Relaxed surfaces of CaMg5Zn3P6 (P31m)

Miller indices refer to the conventional cell with roughly a = 7.0 Å, c = 6.7 Å. A slab's termination, or an adsorbate's site, needn't be the most stable one. Unless it was free, the lattice is the bulk crystal's, which may come from another functional.

A (2-1-11) slab (4 Ca, 20 Mg, 24 P and 12 Zn atoms), relaxed in r2SCAN with the first 30 atoms held:
60
Lattice="9.6907 0 0 2.0756 9.4659 0 0 0 26.2233" pbc="T T F"
Zn 2.548 2.05 10.616
Zn 9.701 5.194 10.63
Zn 7.151 8.363 10.63
P 10.003 2.897 11.288
P 7.465 6.005 11.345
P 4.973 9.15 11.288
Mg 7.111 3.122 11.525
Mg 4.573 6.278 11.525
Ca 0.064 0.051 11.595
P 4.384 3.527 11.817
P 6.878 0.381 11.871
P 1.845 6.637 11.871
Mg 4.613 1.135 12.502
Mg 2.097 4.263 12.502
Mg 9.249 7.441 12.475
Zn 9.689 2.609 13.735
Zn 7.162 5.762 13.722
Zn 4.624 8.906 13.735
P 7.511 3.396 14.394
P 4.926 6.609 14.394
P 0.312 0.251 14.451
Mg 7.111 0.524 14.63
Mg 2.035 6.834 14.63
Ca 4.678 3.763 14.701
P 8.998 7.239 14.923
P 4.384 0.883 14.977
P 1.801 4.093 14.977
Mg 2.097 1.687 15.581
Mg 9.227 4.847 15.608
Mg 6.711 7.975 15.608
Zn 9.688 7.794 7.91
Zn 5.049 1.471 7.977
Zn 2.518 4.617 7.977
P 2.812 2.263 8.213
P 10.016 5.427 8.204
P 7.446 8.621 8.204
Ca 7.162 5.762 8.446
P 11.519 9.267 8.499
P 6.908 2.906 8.624
P 4.318 6.125 8.624
Mg 9.574 2.498 8.665
Mg 4.491 8.817 8.665
Mg 7.225 0.585 9.42
Mg 4.696 3.778 9.394
Mg 2.119 6.933 9.42
Zn 11.553 9.294 16.684
Zn 7.128 3.16 16.803
Zn 4.613 6.285 16.803
P 7.446 0.855 17.459
P 2.43 7.09 17.459
Mg 4.646 1.18 17.577
P 4.941 3.975 17.617
Mg 2.147 4.286 17.577
Ca 9.279 7.465 17.833
P 9.001 4.592 18.141
P 6.413 7.808 18.141
P 2.029 1.632 18.162
Mg 9.341 2.188 18.441
Mg 4.137 8.656 18.441
Mg 6.701 5.391 18.611

A (10-10) slab (2 Ca, 10 Mg, 12 P and 6 Zn atoms), relaxed in r2SCAN:
30
Lattice="6.6868 0 0 0 7.0141 0 0 0 25.2179" pbc="T T F"
Mg 4.269 1.117 7.416
P 4.938 5.703 7.4
P 1.77 1.283 7.478
Zn 2.606 6.051 7.852
Mg 0.011 3.586 8.003
Ca 0.048 7.003 9.439
Zn 2.468 2.278 9.52
P 5.07 2.327 9.515
P 1.692 4.623 9.633
Mg 4.25 4.668 9.578
Mg 4.244 1.134 11.567
P 1.68 1.181 11.617
P 5.094 5.804 11.645
Mg 6.646 3.495 11.651
Zn 2.44 5.861 11.66
P 5.094 2.297 13.573
Zn 2.44 2.354 13.558
P 1.68 4.688 13.6
Mg 6.646 7.002 13.567
Mg 4.244 4.641 13.651
P 1.692 1.116 15.585
Mg 4.25 1.161 15.64
Zn 2.468 5.785 15.698
P 5.07 5.834 15.703
Ca 0.048 3.496 15.779
Mg 0.011 0.079 17.215
Zn 2.606 2.544 17.366
P 1.77 4.79 17.74
P 4.938 2.196 17.818
Mg 4.269 4.624 17.802

A (0001) slab (2 Ca, 10 Mg, 12 P and 6 Zn atoms), relaxed in r2SCAN with the first 12 atoms held:
30
Lattice="7.0141 0 0 -3.507 6.0744 0 0 0 26.6008" pbc="T T F"
P 2.381 0 11.644
P -1.19 2.062 11.644
P 2.317 4.013 11.644
Zn 4.666 0 12.404
Zn 1.174 2.034 12.404
Zn -2.333 4.041 12.404
Mg 2.318 0 14.197
Mg -1.159 2.008 14.197
Mg 2.348 4.067 14.197
P 4.636 0 15.048
P 1.189 2.06 15.048
P -2.318 4.014 15.048
Mg 2.31 0 7.614
Mg -1.155 2 7.614
Mg 2.352 4.074 7.614
P 4.629 0 8.312
P 1.192 2.065 8.312
P -2.315 4.009 8.312
Mg 3.507 2.025 9.938
Mg 0 4.05 9.938
Ca 0 0 10.054
Mg 3.507 2.025 16.61
Mg 0 4.05 16.61
Ca 0 0 16.719
P 2.369 0 18.448
P -1.185 2.052 18.448
P 2.322 4.022 18.448
Zn 4.668 0 18.781
Zn 1.173 2.032 18.781
Zn -2.334 4.043 18.781

A (2-1-12) slab (5 Ca, 25 Mg, 30 P and 15 Zn atoms), relaxed in r2SCAN with the first 30 atoms held:
75
Lattice="9.6907 0 0 0 12.1488 0 0 0 27.0096" pbc="T T F"
P 2.706 6.074 11.917
P 2.662 2.06 11.959
P 2.662 10.089 11.959
Mg 1.258 0 12.122
Mg 1.236 4.067 12.142
Mg 1.236 8.082 12.142
Mg 4.573 4.05 12.24
Mg 4.573 8.099 12.24
Ca 4.678 0 12.35
Zn 8.012 0 12.444
Zn 8.001 4.041 12.455
Zn 8.001 8.108 12.455
P 6.65 2.062 12.693
P 6.603 6.074 12.737
P 6.65 10.087 12.693
P 0.168 0 14.337
P 0.124 4.014 14.379
P 0.124 8.134 14.379
Mg 8.41 6.074 14.541
Mg 8.388 2.008 14.562
Mg 8.388 10.141 14.562
Mg 2.035 2.025 14.66
Mg 2.035 10.124 14.66
Ca 2.14 6.074 14.77
Zn 5.463 2.034 14.874
Zn 5.474 6.074 14.864
Zn 5.463 10.115 14.874
P 4.111 4.013 15.113
P 4.111 8.136 15.113
P 4.065 0 15.157
Ca 0.266 0 7.634
P 2.039 6.074 7.806
P 2.099 1.979 7.893
P 2.099 10.17 7.893
Zn 3.398 0 8.067
Zn 3.152 4.066 8.064
Zn 3.152 8.083 8.064
P 5.449 0 9.352
P 5.24 4.014 9.48
P 5.24 8.135 9.48
Mg 3.825 6.074 9.727
Mg 3.9 1.989 9.776
Zn 0.739 6.074 9.761
Mg 3.9 10.16 9.776
Ca 7.167 6.074 9.859
Zn 0.849 2.079 9.986
Mg 7.012 2.162 10.029
Mg 7.012 9.986 10.029
Zn 0.849 10.069 9.986
P 9.116 0 10.283
P 9.123 3.993 10.314
P 9.123 8.156 10.314
Zn 2.509 0 16.87
P 7.223 2.069 16.889
Mg 9.365 4.201 16.909
P 7.443 6.074 16.855
Mg 9.365 7.947 16.909
P 7.223 10.079 16.889
Mg 5.7 0 17.057
Mg 5.815 4.214 17.082
Mg 5.815 7.935 17.082
Ca 9.192 0 17.179
Zn 2.892 4.021 17.223
Zn 2.892 8.128 17.223
P 1.451 2.056 17.477
P 1.451 10.093 17.477
P 1.535 6.074 17.677
Mg 3.175 1.882 19.217
Mg 6.144 2.107 19.17
Mg 6.144 10.042 19.17
Mg 3.175 10.267 19.217
P 4.528 3.936 19.3
Mg 3.38 6.074 19.341
P 4.528 8.213 19.3
P 4.843 0 19.549
